Relaxed structures: In0.5625Ga0.4375As/In0.375Al0.625As on InP(001)

Each layer is strained to the substrate's lattice, and an alloy is one quasirandom cell.

A superlattice of the two layers (Al15As48Ga11In22), relaxed in r2SCAN:
96
Lattice="8.3226 0 0 0 8.3226 0 0 0 34.9578" pbc="T T T"
In 8.303 4.227 0.732
Ga 4.18 4.227 0.785
In 8.298 8.246 0.792
In 4.18 8.256 0.799
As 2.161 4.273 2.187
As 6.162 4.192 2.261
As 2.076 8.209 2.346
As 6.241 8.309 2.42
In 2.091 2.134 3.713
Ga 6.228 2.143 3.693
Ga 2.093 6.184 3.714
Ga 6.227 6.195 3.718
As 8.319 6.14 5.065
As 4.162 6.152 5.086
As 4.273 2.179 5.175
As 8.208 2.186 5.155
Ga 4.198 4.199 6.577
Ga 8.283 4.197 6.572
In 4.198 8.296 6.595
In 8.278 8.293 6.595
As 2.08 4.166 7.887
As 6.24 4.267 8.008
As 2.087 0.011 8.1
As 6.228 8.221 8.219
In 6.227 2.143 9.581
In 2.103 2.154 9.575
In 2.101 6.183 9.57
Ga 6.231 6.182 9.573
As 8.218 6.209 11.002
As 0.005 2.096 11.115
As 4.274 6.13 11.076
As 4.165 2.196 11.191
Ga 4.207 4.197 12.61
In 8.287 4.189 12.649
In 4.203 8.292 12.594
In 8.278 8.281 12.605
As 2.199 4.263 14.029
As 2.083 8.216 14.119
As 6.235 0.013 14.247
As 6.131 4.153 14.157
In 2.118 2.105 15.536
Ga 2.125 6.21 15.515
Ga 6.205 6.218 15.537
Ga 6.197 2.11 15.595
As 0.007 6.13 16.826
As 8.237 2.182 16.981
As 4.16 6.243 16.95
As 4.241 2.074 17.103
Al 4.175 4.211 18.37
Al 8.307 4.213 18.358
Al 4.177 8.267 18.385
In 8.309 8.263 18.367
As 2.079 4.267 19.701
As 6.242 4.289 19.733
As 2.188 8.218 19.819
As 6.135 8.204 19.851
In 2.116 2.116 21.225
In 6.206 2.119 21.227
Al 2.111 6.206 21.238
Al 6.212 6.208 21.274
As 0.008 6.234 22.568
As 0.001 2.075 22.728
As 4.153 6.123 22.681
As 4.16 2.183 22.842
In 0.003 4.195 24.229
Al 4.159 4.189 24.229
In 0.003 8.276 24.227
In 4.159 8.28 24.226
As 2.189 4.173 25.708
As 6.134 4.174 25.705
As 2.081 8.315 25.82
As 6.242 8.314 25.816
Al 2.11 2.113 27.108
Al 6.212 2.113 27.107
Al 2.11 6.213 27.101
Al 6.212 6.213 27.101
As 0.001 2.188 28.428
As 0 6.131 28.385
As 4.16 2.083 28.532
As 4.161 6.24 28.49
Al 0.002 4.187 29.874
Al 4.159 4.187 29.877
In 0.003 8.297 29.881
Al 4.159 8.296 29.877
As 6.24 4.249 31.225
As 2.083 4.255 31.236
As 2.197 8.231 31.343
As 6.127 8.237 31.331
Al 2.117 6.21 32.746
Al 6.21 6.211 32.719
In 2.122 2.113 32.77
In 6.2 2.113 32.767
As 8.31 6.253 34.028
As 4.181 6.137 34.162
As -0.001 2.06 34.264
As 4.162 2.182 34.397
